Relaxed structures: Pnma Ni2Si(001) on P63/mmc NiSb(10-11)

7 cells of Ni2Si(001) on 5 of NiSb(10-11), with [1-20] along [1-10-1]; the film is strained by −1.2% and −4.6% in the plane and +3.0% along its normal. The learned potential PET-MAD placed the film on the substrate, for up to three pairs of terminations. DFT then relaxed up to 6 Å on each side of the interface, with the rest of the substrate held and the rest of the film rigid, and the same atoms of each slab alone.

The strained slab of Pnma Ni2Si(001) alone (112 Ni and 56 Si atoms), relaxed in r2SCAN+rVV10:
168
Lattice="-5.8722 -6.1253 0 7.8296 -12.2507 0 0 0 26.88" pbc="T T F"
Ni 5.247 -13.968 6.809
Ni 0.493 -13.093 6.809
Ni 5.806 -10.469 6.809
Ni 1.052 -9.594 6.809
Ni -3.702 -8.719 6.809
Ni 1.611 -6.093 6.809
Ni -3.142 -5.218 6.809
Si 2.414 -17.036 7.014
Si 2.974 -13.536 7.015
Si 3.533 -10.036 7.014
Si -1.221 -9.161 7.015
Si 4.092 -6.535 7.015
Si -0.661 -5.66 7.015
Si -0.102 -2.16 7.015
Ni 1.504 -15.074 7.826
Ni 6.818 -12.449 7.826
Ni 2.065 -11.574 7.826
Ni -2.689 -10.699 7.826
Ni 2.623 -8.073 7.826
Ni -2.13 -7.199 7.826
Ni -1.571 -3.698 7.826
Ni 3.858 -15.512 8.098
Ni 4.419 -12.012 8.101
Ni -0.335 -11.137 8.101
Ni 4.977 -8.511 8.097
Ni 0.223 -7.637 8.098
Ni -4.53 -6.762 8.099
Ni 0.783 -4.136 8.1
Si 5.364 -13.982 9.049
Si 0.611 -13.108 9.049
Si 5.924 -10.481 9.049
Si 1.17 -9.606 9.049
Si -3.584 -8.732 9.049
Si 1.729 -6.107 9.049
Si -3.025 -5.231 9.049
Ni 2.365 -17.039 9.386
Ni 2.925 -13.539 9.387
Ni 3.484 -10.038 9.386
Ni -1.27 -9.163 9.387
Ni 4.043 -6.539 9.387
Ni -0.711 -5.664 9.387
Ni -0.151 -2.163 9.387
Ni 1.06 -14.982 10.294
Ni 6.371 -12.356 10.292
Ni 1.618 -11.481 10.292
Ni 2.178 -7.981 10.293
Ni -2.576 -7.106 10.293
Ni 2.736 -4.481 10.293
Ni -2.017 -3.606 10.293
Si 3.299 -15.405 10.622
Si 3.857 -11.904 10.622
Si -0.896 -11.029 10.622
Si 4.417 -8.404 10.622
Si -0.337 -7.529 10.622
Si -5.091 -6.654 10.622
Si 0.223 -4.029 10.622
Ni 4.754 -13.859 11.365
Ni 0 -12.985 11.365
Ni 5.313 -10.359 11.365
Ni 0.559 -9.484 11.365
Ni -4.194 -8.609 11.365
Ni 1.119 -5.984 11.365
Ni -3.635 -5.109 11.365
Ni 1.821 -16.925 11.901
Ni 2.38 -13.425 11.901
Ni 2.94 -9.925 11.901
Ni -1.814 -9.05 11.901
Ni 3.499 -6.425 11.901
Ni -1.255 -5.55 11.901
Ni -0.696 -2.05 11.901
Si 0.918 -14.972 12.647
Si 6.231 -12.346 12.647
Si 1.477 -11.471 12.647
Si 2.036 -7.971 12.647
Si -2.718 -7.096 12.647
Si 2.595 -4.471 12.647
Si -2.158 -3.596 12.647
Ni 3.428 -15.408 12.987
Ni 3.988 -11.908 12.987
Ni -0.766 -11.033 12.987
Ni 4.547 -8.408 12.987
Ni -0.207 -7.533 12.987
Ni -4.96 -6.658 12.987
Ni 0.352 -4.033 12.987
Ni 5.27 -13.966 13.897
Ni 0.516 -13.091 13.897
Ni 5.829 -10.465 13.897
Ni 1.075 -9.59 13.897
Ni -3.678 -8.715 13.897
Ni 1.635 -6.09 13.897
Ni -3.119 -5.215 13.897
Si 2.469 -17.027 14.238
Si 3.028 -13.527 14.238
Si 3.588 -10.027 14.238
Si -1.166 -9.152 14.238
Si 4.147 -6.527 14.238
Si -0.607 -5.651 14.238
Si -0.048 -2.151 14.238
Ni 1.57 -15.074 14.983
Ni 6.883 -12.449 14.983
Ni 2.129 -11.574 14.983
Ni -2.625 -10.699 14.983
Ni 2.688 -8.074 14.983
Ni -2.065 -7.199 14.983
Ni -1.506 -3.699 14.983
Ni 3.951 -15.51 15.471
Ni 4.51 -12.01 15.471
Ni -0.243 -11.135 15.471
Ni 5.07 -8.51 15.471
Ni 0.316 -7.635 15.471
Ni -4.438 -6.76 15.471
Ni 0.875 -4.135 15.471
Si 5.391 -13.964 16.263
Si 0.637 -13.089 16.263
Si 5.95 -10.464 16.263
Si 1.196 -9.589 16.263
Si -3.558 -8.714 16.263
Si 1.755 -6.088 16.263
Si -2.998 -5.213 16.263
Ni 2.342 -17.018 16.557
Ni 2.902 -13.517 16.557
Ni 3.461 -10.017 16.557
Ni -1.293 -9.142 16.557
Ni 4.02 -6.517 16.557
Ni -0.734 -5.642 16.557
Ni -0.174 -2.142 16.557
Ni 1.064 -14.963 17.472
Ni 6.377 -12.337 17.472
Ni 1.623 -11.462 17.472
Ni 2.182 -7.962 17.472
Ni -2.572 -7.087 17.472
Ni 2.741 -4.462 17.472
Ni -2.012 -3.587 17.472
Si 3.381 -15.396 17.792
Si 3.941 -11.895 17.792
Si -0.813 -11.02 17.792
Si 4.5 -8.395 17.792
Si -0.254 -7.52 17.792
Si -5.007 -6.645 17.792
Si 0.305 -4.02 17.792
Ni 4.847 -13.855 18.73
Ni 0.093 -12.98 18.73
Ni 5.406 -10.354 18.73
Ni 0.652 -9.479 18.73
Ni -4.101 -8.604 18.73
Ni 1.212 -5.979 18.73
Ni -3.542 -5.104 18.73
Ni 1.89 -16.918 19.006
Ni 2.449 -13.417 19.006
Ni 3.008 -9.917 19.006
Ni -1.745 -9.042 19.006
Ni 3.568 -6.417 19.006
Ni -1.186 -5.542 19.006
Ni -0.627 -2.042 19.006
Si 0.997 -14.958 19.84
Si 6.31 -12.333 19.84
Si 1.556 -11.458 19.84
Si 2.115 -7.958 19.84
Si -2.639 -7.083 19.84
Si 2.674 -4.458 19.84
Si -2.079 -3.583 19.84
Ni 3.46 -15.398 20.028
Ni 4.019 -11.898 20.028
Ni -0.734 -11.023 20.028
Ni 4.579 -8.398 20.028
Ni -0.175 -7.523 20.028
Ni -4.929 -6.648 20.028
Ni 0.384 -4.022 20.028

The interface (162 Ni, 50 Sb and 56 Si atoms), relaxed in r2SCAN+rVV10:
268
Lattice="-5.8722 -6.1253 0 7.8296 -12.2507 0 0 0 40.96" pbc="T T F"
Sb -0.003 -13.061 6.776
Sb 3.912 -13.061 6.776
Sb -1.961 -6.935 6.776
Sb 1.954 -6.935 6.776
Sb -0.003 -0.81 6.776
Sb 1.956 -15.972 7.234
Ni -1.96 -11.436 7.241
Ni 1.955 -11.436 7.241
Ni 5.87 -11.436 7.241
Sb -0.002 -9.847 7.234
Sb 3.913 -9.847 7.234
Ni -3.917 -5.311 7.241
Ni -0.002 -5.311 7.241
Sb -1.959 -3.722 7.234
Sb 1.956 -3.722 7.234
Ni 1.953 -13.635 8.453
Ni 5.867 -13.635 8.453
Ni -3.92 -7.509 8.453
Ni -0.005 -7.509 8.453
Ni 3.91 -7.509 8.453
Sb -1.959 -11.303 9.679
Sb 1.956 -11.303 9.679
Sb 5.871 -11.303 9.679
Sb -3.916 -5.178 9.679
Sb -0.001 -5.178 9.679
Ni 1.956 -15.76 9.859
Ni -0.002 -9.635 9.859
Ni 3.913 -9.635 9.859
Ni -1.959 -3.51 9.859
Ni 1.956 -3.509 9.859
Sb -0.003 -14.051 10.06
Sb 3.912 -14.051 10.06
Sb -1.96 -7.926 10.06
Sb 1.955 -7.926 10.06
Sb -0.003 -1.801 10.06
Ni 1.956 -17.88 11.298
Ni -0.001 -11.755 11.298
Ni 3.914 -11.755 11.298
Ni -1.959 -5.629 11.298
Ni 1.956 -5.629 11.298
Sb 1.957 -15.567 12.45
Sb 0 -9.442 12.45
Sb 3.915 -9.442 12.45
Sb -1.957 -3.316 12.45
Sb 1.957 -3.316 12.45
Ni 0 -13.879 12.685
Ni 3.915 -13.879 12.685
Ni -1.957 -7.754 12.685
Ni 1.957 -7.754 12.685
Ni 0 -1.629 12.685
Sb -1.957 -12.192 12.92
Sb 1.957 -12.192 12.92
Sb 5.872 -12.192 12.92
Sb -3.915 -6.066 12.92
Sb 0 -6.066 12.92
Ni 3.915 -16.004 14.097
Ni -1.957 -9.878 14.097
Ni 1.957 -9.878 14.097
Ni 5.872 -9.878 14.097
Ni 0 -3.753 14.097
Sb 0.053 -13.711 15.269
Sb 3.956 -13.713 15.318
Sb -1.96 -7.558 15.263
Sb 1.939 -7.558 15.269
Sb 0.006 -1.449 15.322
Ni -1.93 -12.019 15.479
Ni 1.977 -12.029 15.489
Ni 5.9 -12.002 15.534
Ni -3.904 -5.869 15.531
Ni -0.014 -5.894 15.478
Sb 0.004 -10.307 15.732
Sb 3.926 -10.344 15.684
Sb 1.959 -4.199 15.688
Sb 1.986 -16.454 15.831
Sb -1.961 -4.131 15.769
Ni 3.912 -8.026 16.826
Ni -3.88 -7.979 16.897
Ni -0.071 -8.008 16.938
Ni 2.036 -14.169 16.976
Ni 5.861 -14.077 17.006
Sb -1.862 -11.821 18.052
Sb 2.03 -11.803 18.059
Sb -0.016 -5.644 18.052
Sb 5.868 -11.83 18.238
Ni 3.915 -10.09 18.247
Sb -3.805 -5.657 18.183
Ni 1.946 -4.048 18.182
Ni 0.06 -10.147 18.342
Ni -1.874 -4.007 18.343
Sb -0.022 -14.65 18.402
Sb 1.931 -8.498 18.469
Ni 1.986 -16.269 18.601
Sb -2.037 -8.572 18.58
Sb 0.071 -2.361 18.599
Sb 4.015 -14.544 18.891
Ni 2.027 -6.189 19.4
Ni 0.117 -12.436 19.467
Ni 3.74 -11.876 19.911
Ni -0.361 -7.289 19.994
Ni -5.34 -6.346 19.993
Ni -2.853 -6.724 20.468
Ni 2.48 -4.144 20.588
Ni 0.8 -14.608 20.68
Ni 6.058 -12.143 20.736
Ni 1.435 -10.786 20.69
Si 3.438 -9.704 20.66
Ni -2.261 -3.298 20.687
Si -1.216 -5.236 20.824
Ni 1.963 -8.044 20.919
Si 1.725 -16.626 20.993
Si 2.108 -12.938 21.237
Si 3.393 -6.245 21.204
Si -2.08 -8.685 21.342
Si -0.786 -1.786 21.282
Ni 4.326 -13.594 21.558
Ni -4.453 -8.28 21.584
Ni 0.897 -5.761 21.586
Ni -3.945 -4.828 21.583
Ni -0.272 -12.634 21.739
Ni 5.268 -10.124 21.743
Ni 0.045 -9.142 21.685
Ni -1.142 -6.972 22.445
Ni -0.446 -3.716 22.429
Ni 2.503 -15.009 22.46
Ni 3.224 -11.386 22.451
Ni -1.675 -10.664 22.498
Ni 3.849 -8.127 22.473
Ni -5.795 -6.216 22.516
Si -3.552 -6.648 22.841
Si 1.762 -4.077 22.828
Si 4.721 -15.42 22.867
Si 5.364 -11.998 22.936
Si 0.601 -10.975 22.892
Si 0.133 -14.536 22.951
Si 1.011 -7.552 22.956
Ni 1.584 -12.943 23.598
Ni 2.103 -9.458 23.553
Ni -2.65 -8.623 23.635
Ni 2.664 -6.114 23.559
Ni -2.107 -5.079 23.624
Ni -1.526 -1.705 23.581
Ni 0.999 -16.543 23.681
Ni 3.921 -13.459 24.118
Ni 0.286 -5.569 24.122
Ni -4.47 -4.705 24.147
Ni 0.845 -2.086 24.097
Ni -0.828 -12.584 24.171
Ni 4.5 -9.951 24.182
Ni -0.299 -9.096 24.21
Si 2.443 -14.995 24.837
Si 2.997 -11.474 24.808
Si -1.799 -10.633 24.835
Si 3.543 -7.998 24.825
Si -1.21 -7.099 24.822
Si -0.639 -3.615 24.828
Si -0.076 -0.133 24.845
Ni 5.532 -11.96 25.242
Ni 0.791 -11.073 25.228
Ni 1.329 -7.567 25.237
Ni -3.432 -6.696 25.214
Ni 1.88 -4.066 25.206
Ni -2.862 -3.193 25.222
Ni 0.243 -14.567 25.25
Ni 1.55 -16.642 26.14
Ni 2.122 -13.132 26.116
Ni 2.668 -9.637 26.113
Ni -2.091 -8.759 26.127
Ni 3.222 -6.142 26.114
Ni -1.527 -5.264 26.122
Ni -0.97 -1.765 26.122
Si 4.615 -13.585 26.472
Si -0.138 -12.71 26.472
Si 5.175 -10.085 26.472
Si 0.421 -9.21 26.472
Si -4.333 -8.335 26.472
Si 0.98 -5.71 26.472
Si -3.774 -4.835 26.472
Ni 3.157 -15.133 27.216
Ni 3.716 -11.633 27.216
Ni -1.038 -10.758 27.216
Ni 4.275 -8.132 27.216
Ni -0.478 -7.257 27.216
Ni -5.232 -6.382 27.216
Ni 0.081 -3.757 27.216
Ni 0.779 -14.693 27.738
Ni 6.092 -12.068 27.738
Ni 1.338 -11.193 27.738
Ni 1.897 -7.693 27.738
Ni -2.857 -6.818 27.738
Ni 2.456 -4.193 27.738
Ni -2.297 -3.318 27.738
Si 1.677 -16.646 28.484
Si 2.236 -13.146 28.484
Si 2.795 -9.646 28.484
Si -1.959 -8.771 28.484
Si 3.354 -6.146 28.484
Si -1.399 -5.271 28.484
Si -0.84 -1.77 28.484
Ni 4.479 -13.585 28.824
Ni -0.275 -12.71 28.824
Ni 5.038 -10.085 28.824
Ni 0.285 -9.21 28.824
Ni 0.844 -5.71 28.824
Ni -3.91 -4.835 28.824
Ni 1.403 -2.209 28.824
Ni 2.644 -15.021 29.727
Ni 3.204 -11.521 29.727
Ni -1.55 -10.646 29.727
Ni 3.763 -8.021 29.727
Ni -0.991 -7.146 29.727
Ni -5.745 -6.271 29.727
Ni -0.432 -3.646 29.727
Si 0.146 -14.577 30.069
Si 5.459 -11.952 30.069
Si 0.705 -11.077 30.069
Si 1.265 -7.577 30.069
Si -3.489 -6.702 30.069
Si 1.824 -4.077 30.069
Si -2.93 -3.201 30.069
Ni 1.048 -16.533 30.822
Ni 1.607 -13.033 30.822
Ni 2.166 -9.533 30.822
Ni -2.588 -8.658 30.822
Ni 2.725 -6.032 30.822
Ni -2.028 -5.158 30.822
Ni -1.469 -1.657 30.822
Ni 3.989 -13.472 31.281
Ni -0.765 -12.597 31.281
Ni 4.548 -9.972 31.281
Ni -0.206 -9.097 31.281
Ni 0.354 -5.597 31.281
Ni -4.4 -4.722 31.281
Ni 0.913 -2.097 31.281
Si 2.52 -15.011 32.082
Si 3.08 -11.511 32.082
Si -1.674 -10.636 32.082
Si 3.639 -8.011 32.082
Si -1.115 -7.136 32.082
Si -0.556 -3.635 32.082
Si 0.004 -0.135 32.082
Ni 0.29 -14.592 32.431
Ni 5.603 -11.967 32.431
Ni 0.849 -11.092 32.431
Ni 1.409 -7.592 32.431
Ni -3.345 -6.717 32.431
Ni 1.968 -4.091 32.431
Ni -2.786 -3.216 32.431
Ni 1.526 -16.636 33.314
Ni 2.086 -13.136 33.314
Ni 2.645 -9.636 33.314
Ni -2.109 -8.761 33.314
Ni 3.204 -6.136 33.314
Ni -1.55 -5.261 33.314
Ni -0.99 -1.761 33.314
Si 4.597 -13.582 33.648
Si -0.156 -12.707 33.648
Si 5.157 -10.082 33.648
Si 0.403 -9.207 33.648
Si -4.351 -8.332 33.648
Si 0.962 -5.707 33.648
Si -3.792 -4.832 33.648
Ni 3.171 -15.136 34.255
Ni 3.73 -11.636 34.255
Ni -1.024 -10.761 34.255
Ni 4.289 -8.136 34.255
Ni -0.465 -7.261 34.255
Ni -5.218 -6.386 34.255
Ni 0.095 -3.761 34.255

The strained slab of Pnma Ni2Si(001) alone (112 Ni and 56 Si atoms), relaxed in r2SCAN+rVV10:
168
Lattice="-5.8722 -6.1253 0 7.8296 -12.2507 0 0 0 26.88" pbc="T T F"
Ni 0.711 -14.631 6.647
Ni 6.024 -12.006 6.647
Ni 1.27 -11.131 6.647
Ni 1.829 -7.631 6.647
Ni -2.924 -6.756 6.647
Ni 2.389 -4.131 6.647
Ni -2.365 -3.256 6.647
Si 1.634 -16.589 7.165
Si 2.193 -13.089 7.165
Si 2.752 -9.589 7.165
Si -2.001 -8.714 7.165
Si 3.311 -6.089 7.165
Si -1.442 -5.214 7.165
Si -0.883 -1.714 7.165
Ni 4.397 -13.516 7.582
Ni -0.357 -12.641 7.582
Ni 4.956 -10.016 7.582
Ni 0.202 -9.141 7.582
Ni 0.762 -5.64 7.582
Ni -3.992 -4.765 7.582
Ni 1.321 -2.14 7.582
Ni 2.595 -14.97 8.445
Ni 3.154 -11.47 8.445
Ni -1.599 -10.595 8.445
Ni 3.714 -7.97 8.445
Ni -1.04 -7.095 8.445
Ni -5.794 -6.22 8.445
Ni -0.481 -3.595 8.445
Si 4.813 -15.392 8.817
Si 0.06 -14.517 8.817
Si 5.373 -11.892 8.817
Si 0.619 -11.016 8.816
Si 1.178 -7.516 8.817
Si -3.576 -6.641 8.817
Si 1.737 -4.016 8.817
Ni 0.987 -16.482 9.579
Ni 1.546 -12.981 9.579
Ni 2.106 -9.481 9.579
Ni -2.648 -8.606 9.579
Ni 2.665 -5.981 9.579
Ni -2.089 -5.106 9.579
Ni -1.53 -1.606 9.579
Ni 3.351 -16.919 10.087
Ni 3.91 -13.419 10.087
Ni -0.843 -12.544 10.087
Ni 4.47 -9.919 10.087
Ni -0.284 -9.044 10.087
Ni 0.275 -5.544 10.087
Ni 0.834 -2.043 10.087
Si 2.423 -14.956 10.805
Si 7.736 -12.331 10.805
Si 2.983 -11.456 10.805
Si -1.771 -10.581 10.805
Si 3.542 -7.956 10.805
Si -1.212 -7.081 10.805
Si -0.652 -3.58 10.805
Ni 0.193 -14.533 11.173
Ni 5.506 -11.908 11.173
Ni 0.752 -11.033 11.173
Ni 1.311 -7.532 11.173
Ni -3.443 -6.657 11.173
Ni 1.87 -4.032 11.173
Ni -2.883 -3.157 11.173
Ni 1.516 -16.598 12.08
Ni 2.075 -13.098 12.08
Ni 2.634 -9.597 12.08
Ni -2.12 -8.722 12.08
Ni 3.193 -6.097 12.08
Ni -1.56 -5.222 12.08
Ni -1.001 -1.722 12.08
Si 4.586 -13.545 12.432
Si -0.168 -12.67 12.432
Si 5.145 -10.045 12.432
Si 0.391 -9.17 12.432
Si -4.362 -8.295 12.432
Si 0.951 -5.67 12.432
Si -3.803 -4.795 12.432
Ni 3.127 -15.093 13.177
Ni 3.687 -11.593 13.177
Ni -1.067 -10.718 13.177
Ni 4.246 -8.092 13.177
Ni -0.508 -7.217 13.177
Ni -5.262 -6.342 13.177
Ni 0.051 -3.717 13.177
Ni 0.749 -14.653 13.698
Ni 6.062 -12.028 13.698
Ni 1.308 -11.153 13.698
Ni 1.868 -7.653 13.698
Ni -2.886 -6.778 13.698
Ni 2.427 -4.153 13.698
Ni -2.327 -3.278 13.698
Si 1.647 -16.606 14.445
Si 2.206 -13.106 14.445
Si 2.766 -9.606 14.445
Si -1.988 -8.731 14.445
Si 3.325 -6.106 14.445
Si -1.429 -5.231 14.445
Si -0.869 -1.731 14.445
Ni 4.45 -13.545 14.785
Ni -0.304 -12.67 14.785
Ni 5.009 -10.045 14.785
Ni 0.255 -9.17 14.785
Ni 0.815 -5.67 14.785
Ni -3.939 -4.795 14.785
Ni 1.374 -2.17 14.785
Ni 2.615 -14.981 15.688
Ni 3.174 -11.481 15.688
Ni -1.58 -10.606 15.688
Ni 3.733 -7.981 15.688
Ni -1.02 -7.106 15.688
Ni -5.774 -6.231 15.688
Ni -0.461 -3.606 15.688
Si 0.117 -14.537 16.03
Si 5.43 -11.912 16.03
Si 0.676 -11.037 16.03
Si 1.235 -7.537 16.03
Si -3.519 -6.662 16.03
Si 1.794 -4.037 16.03
Si -2.959 -3.162 16.03
Ni 1.018 -16.493 16.782
Ni 1.577 -12.993 16.782
Ni 2.137 -9.493 16.782
Ni -2.617 -8.618 16.782
Ni 2.696 -5.993 16.782
Ni -2.058 -5.118 16.782
Ni -1.499 -1.617 16.782
Ni 3.959 -13.432 17.242
Ni -0.794 -12.558 17.242
Ni 4.519 -9.932 17.242
Ni -0.235 -9.057 17.242
Ni 0.324 -5.557 17.242
Ni -4.429 -4.682 17.242
Ni 0.884 -2.057 17.242
Si 2.491 -14.971 18.042
Si 3.05 -11.471 18.042
Si -1.704 -10.596 18.042
Si 3.609 -7.971 18.042
Si -1.144 -7.096 18.042
Si -0.585 -3.596 18.042
Si -0.026 -0.095 18.042
Ni 0.261 -14.552 18.392
Ni 5.574 -11.927 18.392
Ni 0.82 -11.052 18.392
Ni 1.379 -7.552 18.392
Ni -3.375 -6.677 18.392
Ni 1.938 -4.051 18.392
Ni -2.815 -3.177 18.392
Ni 1.497 -16.596 19.274
Ni 2.056 -13.096 19.274
Ni 2.615 -9.596 19.274
Ni -2.138 -8.721 19.274
Ni 3.175 -6.096 19.274
Ni -1.579 -5.221 19.274
Ni -1.02 -1.721 19.274
Si 4.568 -13.542 19.609
Si -0.186 -12.667 19.609
Si 5.127 -10.042 19.609
Si 0.373 -9.167 19.609
Si -4.38 -8.292 19.609
Si 0.933 -5.667 19.609
Si -3.821 -4.792 19.609
Ni 3.141 -15.096 20.215
Ni 3.7 -11.596 20.215
Ni -1.053 -10.721 20.215
Ni 4.26 -8.096 20.215
Ni -0.494 -7.221 20.215
Ni -5.248 -6.346 20.215
Ni 0.065 -3.721 20.215
